Relaxed point defects in TcZr2Si2 (P4/mbm)

Each is one defect in a periodic cell, named by the atoms that it adds and removes. Nearby atoms may have rearranged, and its site needn't be the most stable one. Unless it was free, the lattice is the bulk crystal's, which may come from another functional.

One Zr vacancy (Si24Tc12Zr23), relaxed in r2SCAN:
59
Lattice="-6.5365 6.5365 -3.9287 6.5365 6.5365 -3.9287 0 6.5365 -15.7149" pbc="T T T"
Zr 1.115 17.489 -21.609
Si -2.393 13.914 -19.655
Si 0.881 15.481 -19.653
Si 4.132 13.943 -19.618
Si -0.835 17.192 -19.641
Zr 1.145 10.942 -17.731
Zr -2.083 11.947 -17.656
Zr 2.115 14.169 -17.657
Zr -1.072 15.167 -17.675
Zr 4.33 11.896 -17.647
Tc -3.255 9.813 -15.912
Si 0.907 9.013 -15.678
Si -0.777 10.688 -15.66
Si -4.118 12.227 -15.72
Si -2.41 13.936 -15.713
Si 0.873 15.498 -15.705
Si 2.285 12.082 -15.577
Tc -0.018 13.102 -15.557
Tc 0.006 6.555 -15.518
Tc 3.303 9.778 -15.543
Zr -5.367 10.925 -13.753
Zr 4.407 11.911 -13.76
Zr 2.193 7.714 -13.744
Zr -1.153 8.708 -13.729
Zr -2.132 11.96 -13.748
Tc 3.293 9.786 -11.982
Tc -0.003 6.549 -11.946
Si 2.283 12.087 -11.923
Tc -0.025 13.106 -11.932
Si -2.451 7.36 -11.786
Si 0.895 9.023 -11.82
Si -0.788 10.694 -11.823
Tc -3.261 9.801 -11.583
Zr -4.453 7.633 -9.825
Zr 2.119 7.685 -9.819
Zr -1.11 8.655 -9.844
Zr 5.351 8.713 -9.836
Zr 1.146 10.945 -9.762
Zr -2.079 11.971 -9.835
Tc -3.275 9.796 -8.063
Si -0.845 4.129 -7.871
Si 2.424 5.686 -7.854
Si -2.456 7.356 -7.877
Si 4.121 7.425 -7.852
Si 0.843 8.95 -7.84
Si -0.872 10.671 -7.848
Tc -0.007 6.535 -7.716
Tc 3.26 9.816 -7.65
Zr 1.118 4.411 -5.898
Zr -2.209 5.366 -5.924
Zr -4.427 7.65 -5.914
Zr 2.156 7.677 -5.898
Zr -1.188 8.693 -5.9
Tc 0.007 6.537 -4.128
Si 2.429 5.684 -3.956
Si 0.85 2.421 -3.949
Si -0.871 4.136 -3.941
Si -4.112 5.698 -3.899
Zr -1.073 2.117 -1.941

One Tc vacancy (Si24Tc11Zr24), relaxed in r2SCAN:
59
Lattice="-6.5365 6.5365 -3.9287 6.5365 6.5365 -3.9287 0 6.5365 -15.7149" pbc="T T T"
Zr 1.151 17.471 -21.623
Si -0.856 17.234 -19.653
Si -2.428 13.931 -19.646
Si 4.076 13.967 -19.635
Si 0.856 15.523 -19.645
Zr 1.119 10.956 -17.699
Zr -2.156 11.913 -17.684
Zr 4.44 11.974 -17.699
Zr 2.114 14.21 -17.702
Zr -1.189 15.261 -17.698
Tc 3.287 9.846 -15.947
Tc -0.002 13.092 -15.863
Si 0.899 9.027 -15.726
Si -0.849 10.675 -15.722
Si -4.143 12.233 -15.713
Si 2.421 12.227 -15.739
Si -2.427 13.946 -15.725
Si 0.862 15.486 -15.734
Tc -3.293 9.834 -15.527
Zr 2.143 7.69 -13.768
Zr -1.088 8.655 -13.771
Zr 1.15 10.953 -13.758
Zr -2.115 11.956 -13.77
Zr -5.441 10.975 -13.745
Zr 4.377 11.93 -13.744
Tc -3.259 9.803 -12.025
Tc -0.006 6.554 -11.821
Si -2.405 7.407 -11.799
Si 0.864 8.953 -11.774
Si -0.864 10.656 -11.799
Si 2.405 12.203 -11.774
Tc 0.006 13.055 -11.752
Tc 3.259 9.807 -11.547
Zr -4.377 7.68 -9.828
Zr 2.115 7.653 -9.802
Zr 5.441 8.634 -9.827
Zr -1.15 8.657 -9.814
Zr 1.088 10.954 -9.801
Zr -2.143 11.92 -9.805
Tc 3.293 9.776 -8.045
Si 4.143 7.376 -7.86
Si 0.849 8.934 -7.851
Si -0.862 4.123 -7.838
Si 2.427 5.664 -7.847
Si -2.421 7.382 -7.833
Si -0.899 10.583 -7.846
Tc 0.002 6.517 -7.71
Tc -3.287 9.763 -7.625
Zr 1.189 4.349 -5.875
Zr -2.114 5.4 -5.87
Zr -4.44 7.635 -5.873
Zr 2.156 7.697 -5.888
Zr -1.119 8.654 -5.873
Si 0.856 2.375 -3.919
Si -0.856 4.087 -3.927
Si -4.076 5.642 -3.937
Si 2.428 5.679 -3.927
Tc 0 6.536 -3.929
Zr -1.151 2.138 -1.95

One Si vacancy (Si23Tc12Zr24), relaxed in r2SCAN:
59
Lattice="-6.5365 6.5365 -3.9287 6.5365 6.5365 -3.9287 0 6.5365 -15.7149" pbc="T T T"
Zr 1.134 17.431 -21.552
Si -2.395 13.835 -19.629
Si 4.128 13.88 -19.609
Si 0.869 15.433 -19.617
Si -0.869 17.144 -19.642
Tc 0.004 13.036 -19.409
Zr -1.138 15.2 -17.686
Zr -2.145 11.916 -17.621
Zr 4.372 11.908 -17.607
Zr 2.111 14.156 -17.622
Zr 1.183 10.943 -17.529
Si 0.863 8.907 -15.703
Tc 3.307 9.679 -15.699
Tc -3.262 9.779 -15.671
Si -0.84 10.636 -15.707
Si -4.127 12.254 -15.711
Tc -0.064 13.123 -15.731
Si -2.437 13.982 -15.72
Si 0.858 15.528 -15.722
Tc -0.009 6.495 -15.454
Zr 1.192 11.02 -13.923
Zr 2.139 7.652 -13.754
Zr -5.408 10.946 -13.793
Zr -2.132 11.988 -13.801
Zr 4.368 11.969 -13.841
Zr -1.131 8.688 -13.732
Tc 3.27 9.848 -12.038
Tc -3.26 9.863 -12.009
Tc 0.004 13.111 -12.015
Si 2.397 12.233 -11.865
Tc 0.011 6.573 -11.808
Si -2.48 7.392 -11.806
Si 0.879 9.04 -11.835
Si -0.832 10.736 -11.838
Zr 2.155 7.745 -9.853
Zr -1.154 8.728 -9.887
Zr -4.379 7.757 -9.842
Zr 5.382 8.742 -9.831
Zr 1.12 10.972 -9.834
Zr -2.157 11.914 -9.815
Tc 0 6.559 -8.112
Si -0.863 4.188 -7.911
Si 2.4 5.698 -7.895
Si -2.396 7.402 -7.881
Si 4.132 7.401 -7.859
Si 0.865 8.949 -7.855
Si -0.866 10.654 -7.821
Tc -3.254 9.79 -7.627
Tc 3.277 9.782 -7.633
Zr 1.118 4.44 -5.894
Zr -2.165 5.359 -5.901
Zr -4.418 7.602 -5.88
Zr 2.115 7.605 -5.874
Zr -1.093 8.58 -5.866
Si 0.878 2.437 -3.905
Si -0.845 4.126 -3.879
Si -4.129 5.616 -3.893
Si 2.405 5.627 -3.855
Zr -1.095 2.073 -1.937
